Relaxed point defects in Cs2PbO2 (P-1)

Each is one defect in a periodic cell, named by the atoms that it adds and removes. Nearby atoms may have rearranged, and its site needn't be the most stable one. Unless it was free, the lattice is the bulk crystal's, which may come from another functional.

N in place of one O atom (Cs24NO23Pb12, charge +1), loosely relaxed in r2SCAN+rVV10:
60
Lattice="-0.2666 -6.2566 10.1535 -0.2585 7.7542 10.0654 -11.6926 6.9849 -0.0667" pbc="T T T"
Cs -10.772 7.536 1.694
O -1.217 0.131 3.793
Pb -6.45 5.4 4.575
Pb -2.833 -1.116 4.725
O -7.893 7.076 4.69
Cs -4.931 2.027 4.989
Cs -10.692 5.697 5.089
Pb -1.238 1.761 5.309
N -7.052 7.206 5.875
O -2.806 0.497 6.265
O -7.381 1.134 6.449
O -11.264 8.118 6.409
Cs -7.091 3.708 8.203
Cs -11.084 10.748 8.193
Cs -5.102 0.207 8.278
Cs -9.102 7.217 8.33
Cs -5.313 7.142 8.48
Cs -9.117 0.172 8.649
Cs -1.344 0.127 8.711
Pb -7.089 10.788 8.721
Pb -10.974 3.723 8.82
Pb -3.264 3.692 8.828
O -8.697 9.821 9.712
O -0.845 -4.282 9.897
O -4.82 2.709 9.903
O -5.408 9.941 9.87
O -9.27 2.926 10.019
O -1.531 2.973 10.017
O -3.035 5.565 10.07
O -6.887 -1.451 10.198
O -10.788 5.51 10.192
O -3.595 -1.312 10.348
O -11.448 12.772 10.319
O -7.532 5.74 10.352
Pb -5.169 -2.29 11.361
Pb -9.078 4.729 11.381
Pb -1.369 4.798 11.351
Cs -3.162 8.342 11.399
Cs -6.925 1.362 11.485
Cs -10.936 8.327 11.464
Cs -7.108 8.273 11.794
Cs -9.139 11.713 11.762
Cs -3.156 1.211 11.91
Cs -5.202 4.861 11.939
Cs -1.301 -2.221 12.02
O -4.749 7.375 13.671
O -5.273 0.448 13.814
O -0.871 0.43 13.758
O -9.314 8.009 13.858
Pb -10.902 6.806 14.862
Cs -1.434 2.927 15.09
Cs -7.12 6.43 15.112
Pb -5.496 2.268 15.156
Cs -3.026 -0.713 15.292
Cs -9.297 3.248 15.385
Pb -9.264 9.65 15.366
O -10.917 8.48 16.322
O -3.876 1.801 16.445
Cs -3.45 4.416 18.254
Cs -1.497 1.012 18.409

N in place of one O atom (Cs24NO23Pb12, charge +3), loosely relaxed in r2SCAN+rVV10:
60
Lattice="-0.2666 -6.2566 10.1535 -0.2585 7.7542 10.0654 -11.6926 6.9849 -0.0667" pbc="T T T"
Cs -10.793 7.557 1.738
Pb -5.412 4.521 2.227
O -8.547 6.59 3.611
O -1.318 0.189 3.806
Pb -2.94 -1.083 4.671
Pb -7.071 5.793 4.872
Cs -9.025 9.127 4.895
Cs -2.798 5.511 5.125
Cs -10.953 5.61 5.129
Cs -5.028 2.058 5.159
Pb -1.32 1.773 5.37
O -6.661 7.625 6.018
O -2.871 0.432 6.319
O -11.327 8.112 6.446
O -7.322 0.889 6.589
Cs -10.942 10.774 8.111
Cs -7.063 3.683 8.252
Cs -8.947 7.352 8.253
Cs -5.105 0.219 8.393
Cs -5.139 7.196 8.475
Cs -1.232 0.193 8.665
Pb -3.172 3.682 8.738
Cs -9.186 0.231 8.796
Pb -10.938 3.818 8.763
O -0.894 -4.128 9.768
O -4.699 2.672 9.827
O -8.511 9.989 9.885
O -9.312 3.036 10.034
O -1.461 2.953 9.958
O -2.996 5.558 9.99
N -4.795 -3.481 10.076
O -10.79 5.634 10.113
O -7.506 5.845 10.274
O -11.446 12.782 10.258
O -4.086 -2.544 10.53
O -6.893 -1.15 10.72
Pb -1.355 4.795 11.279
Pb -9.086 4.887 11.328
Cs -3.032 8.321 11.439
Cs -10.851 8.368 11.431
Cs -7.158 1.682 11.618
Cs -5.175 4.924 11.83
Cs -3.139 1.398 11.895
Cs -7.092 8.269 11.943
Cs -1.246 -2.237 11.99
Cs -9.41 11.832 12.076
O -5.504 0.149 13.637
O -0.839 0.337 13.634
O -4.845 7.464 13.649
O -9.241 7.841 13.869
Pb -10.882 6.596 14.739
Pb -5.346 2.277 14.967
Cs -1.198 2.822 14.964
Cs -7.117 6.239 15.183
Pb -9.191 9.401 15.464
O -3.761 1.862 16.268
O -10.868 8.186 16.302
Cs -3.142 4.391 17.842
Cs -1.43 1.015 18.378
Pb -7.219 4.866 19.338

N in place of one O atom (Cs24NO23Pb12, atomic moments summing to 0.7 μB), loosely relaxed in r2SCAN+rVV10:
60
Lattice="-0.2666 -6.2566 10.1535 -0.2585 7.7542 10.0654 -11.6926 6.9849 -0.0667" pbc="T T T"
Cs -10.734 7.506 1.737
Cs -8.796 4.05 1.87
O -8.451 6.66 3.581
O -1.278 0.149 3.839
Pb -6.788 5.962 4.712
Pb -2.907 -1.054 4.794
Cs -5.03 2.142 4.962
Cs -10.81 5.599 5.047
Cs -3.034 5.62 5.041
Pb -1.244 1.804 5.332
O -6.768 7.58 6.243
O -2.875 0.602 6.285
O -7.397 1.089 6.441
O -11.289 8.079 6.412
Cs -10.942 10.705 8.133
Cs -3.112 -3.293 8.223
Cs -7.059 3.69 8.177
Cs -5.119 0.242 8.278
Cs -9.005 7.225 8.26
Cs -5.196 7.03 8.631
Cs -9.112 0.113 8.697
Cs -1.322 0.144 8.719
Pb -10.95 3.732 8.789
Pb -3.149 3.739 8.799
Pb -7.108 10.744 8.764
O -4.742 2.764 9.795
O -8.697 9.77 9.787
O -0.842 -4.237 9.856
N -5.356 9.936 9.944
O -9.258 2.93 9.984
O -1.456 2.942 9.999
O -6.882 -1.425 10.189
O -10.752 5.525 10.157
O -2.946 5.528 10.169
O -11.368 12.724 10.303
O -3.56 -1.228 10.374
O -7.474 5.706 10.352
Pb -5.151 -2.226 11.367
Pb -9.059 4.723 11.352
Pb -1.251 4.736 11.365
Cs -10.9 8.347 11.437
Cs -6.992 1.345 11.484
Cs -3.04 8.295 11.465
Cs -3.217 1.266 11.9
Cs -7.131 8.219 11.86
Cs -1.277 -2.217 12.018
Cs -5.158 4.764 11.976
O -0.927 0.402 13.748
O -4.816 7.393 13.704
O -5.455 0.961 13.929
O -9.344 7.887 13.867
Pb -10.969 6.678 14.823
Cs -9.189 2.88 15.112
Cs -1.394 2.883 15.112
Cs -7.188 6.341 15.183
Pb -9.312 9.538 15.367
Pb -5.418 2.567 15.469
O -10.925 8.321 16.329
O -3.755 1.841 16.588
Cs -1.46 0.973 18.418

N in place of one O atom (Cs24NO23Pb12, charge +2, atomic moments summing to 0.7 μB), loosely relaxed in r2SCAN+rVV10:
60
Lattice="-0.2666 -6.2566 10.1535 -0.2585 7.7542 10.0654 -11.6926 6.9849 -0.0667" pbc="T T T"
Cs -10.648 7.485 1.713
Cs -8.746 4.07 1.842
O -8.404 6.714 3.62
O -1.117 0.069 3.792
Pb -6.752 6.086 4.795
Cs -5.349 2.482 5.046
Cs -10.523 5.558 5.146
Cs -3 5.639 5.081
Pb -1.287 1.725 5.207
O -3.792 0.079 5.408
O -6.733 7.78 6.23
O -7.397 1.111 6.441
O -11.483 8.08 6.394
Cs -3.149 -3.296 8.192
Cs -10.929 10.68 8.221
Cs -5.136 0.245 8.329
Cs -7.142 3.732 8.257
Cs -8.981 7.27 8.306
Cs -5.203 7.162 8.612
Cs -9.101 0.129 8.703
Cs -1.316 0.087 8.82
Pb -11.014 3.709 8.823
Pb -3.149 3.72 8.824
Pb -7.016 10.726 8.774
O -4.771 2.796 9.816
O -8.579 9.748 9.824
O -0.891 -4.265 9.926
O -9.299 2.975 10.013
O -5.307 9.952 9.981
O -1.487 2.961 10.099
O -10.827 5.572 10.117
O -2.983 5.552 10.128
O -6.812 -1.445 10.175
O -3.541 -1.239 10.324
O -11.374 12.686 10.331
O -7.545 5.782 10.379
Pb -5.109 -2.217 11.369
Pb -9.142 4.787 11.363
Pb -1.305 4.794 11.37
Cs -3.024 8.434 11.354
Cs -7.003 1.347 11.519
Cs -10.886 8.384 11.529
Cs -5.258 4.761 11.836
Cs -7.106 8.275 11.844
Cs -3.226 1.264 11.941
Cs -1.284 -2.201 12.032
O -0.897 0.316 13.744
O -5.414 0.981 13.943
O -9.312 7.758 13.898
N -4.475 7.544 14.275
Pb -2.631 6.159 14.416
Pb -10.963 6.56 14.821
Cs -1.31 2.73 15.143
Cs -9.157 2.916 15.108
Cs -7.198 6.35 15.271
Pb -9.351 9.444 15.349
Pb -5.316 2.639 15.422
O -10.883 8.184 16.346
O -3.723 1.854 16.591
Cs -1.437 0.948 18.415

N in place of one O atom (Cs48NO47Pb24, charge -1), relaxed in r2SCAN+rVV10:
120
Lattice="-11.434 -0.7693 -10.1321 -11.9592 0.7283 10.0867 -7.7897 13.9972 -0.1032" pbc="T T T"
Cs -14.415 6.716 -8.412
Cs -10.485 -0.264 -8.323
Cs -12.481 3.262 -8.301
Cs -16.339 10.23 -8.306
O -12.103 5.886 -6.555
O -15.986 12.886 -6.615
O -20.487 13.348 -6.399
O -16.651 6.54 -6.338
Pb -14.322 12.168 -5.499
Pb -18.225 5.24 -5.414
Pb -10.452 5.179 -5.411
Pb -22.099 12.126 -5.44
Cs -16.462 1.322 -5.174
Cs -20.354 8.391 -5.173
Cs -12.603 8.359 -5.187
Cs -8.649 1.37 -5.095
Cs -14.491 4.864 -5.107
Cs -18.317 11.84 -5.118
Pb -12.672 1.006 -4.802
Pb -16.594 8.097 -4.772
O -6.488 -0.235 -3.851
O -18.213 6.85 -3.857
O -10.428 6.825 -3.907
O -14.287 -0.216 -3.84
O -22.715 7.32 -3.752
O -18.837 0.294 -3.66
O -11.021 0.311 -3.652
O -14.935 7.326 -3.674
Cs -18.476 2.93 -1.958
Cs -22.377 9.93 -1.999
Cs -14.567 9.95 -1.989
Cs -10.649 2.949 -1.917
Cs -20.447 6.449 -1.882
Cs -12.632 6.456 -1.877
Cs -24.331 13.45 -1.943
Cs -16.509 13.475 -1.895
Cs -8.835 6.338 -1.478
Cs -24.451 6.353 -1.496
Cs -16.657 6.357 -1.451
Cs -28.367 13.333 -1.515
Cs -20.531 13.374 -1.517
Cs -12.73 13.368 -1.509
Pb -26.285 9.976 -1.403
Pb -18.498 9.968 -1.382
Pb -10.678 9.976 -1.373
Pb -22.378 2.952 -1.347
Pb -14.589 2.984 -1.327
Pb -6.816 2.959 -1.282
O -27.875 9.001 -0.413
O -20.078 8.978 -0.372
O -12.259 8.985 -0.369
O -23.928 1.935 -0.337
O -16.173 1.987 -0.329
O -8.485 1.971 -0.262
O -20.669 2.164 -0.154
O -24.589 9.176 -0.207
O -16.802 9.159 -0.195
O -8.983 9.184 -0.175
O -12.902 2.185 -0.127
N -5.097 2.174 -0.141
O -22.179 4.751 0.024
O -14.402 4.774 0.047
O -6.642 4.877 0.041
O -26.085 11.767 -0.028
O -18.289 11.759 -0.009
O -10.479 11.762 0
O -18.903 4.948 0.213
O -11.135 4.999 0.236
O -3.253 5.053 0.169
O -15.004 11.903 0.177
O -22.804 11.957 0.154
O -7.203 11.965 0.198
Pb -20.484 3.954 1.217
Pb -12.693 3.985 1.237
Pb -4.874 3.971 1.164
Pb -16.595 10.947 1.181
Pb -24.386 10.966 1.161
Pb -8.785 10.972 1.198
Cs -18.435 0.573 1.334
Cs -22.343 7.567 1.299
Cs -14.503 7.594 1.294
Cs -6.724 7.564 1.318
Cs -10.641 0.596 1.385
Cs -2.85 0.582 1.389
Cs -6.861 0.48 1.748
Cs -18.544 7.484 1.721
Cs -10.714 7.505 1.722
Cs -14.649 0.492 1.768
Cs -16.599 4.003 1.846
Cs -8.755 4.02 1.829
Cs -20.498 11.008 1.781
Cs -12.686 11.014 1.795
O -16.247 6.656 3.539
O -20.168 13.615 3.532
O -8.465 6.703 3.604
O -12.326 13.569 3.554
O -24.687 14.156 3.645
O -20.792 7.13 3.722
O -12.973 7.165 3.725
O -16.907 14.144 3.726
Pb -14.594 5.937 4.673
Pb -18.515 12.918 4.676
Cs -16.724 9.116 4.946
Cs -22.536 12.55 4.938
Cs -12.839 2.106 4.996
Cs -18.625 5.609 5.04
Cs -10.813 5.606 5.012
Cs -14.724 12.595 4.966
Pb -20.784 8.786 5.221
Pb -12.938 8.793 5.247
Pb -16.841 1.753 5.31
Pb -9.061 1.777 5.34
O -14.549 7.563 6.194
O -10.68 0.554 6.297
O -15.174 0.998 6.399
O -19.118 8.128 6.36
Cs -18.752 10.678 8.11
Cs -14.837 3.703 8.162
Cs -16.815 7.179 8.242
Cs -20.717 14.195 8.189
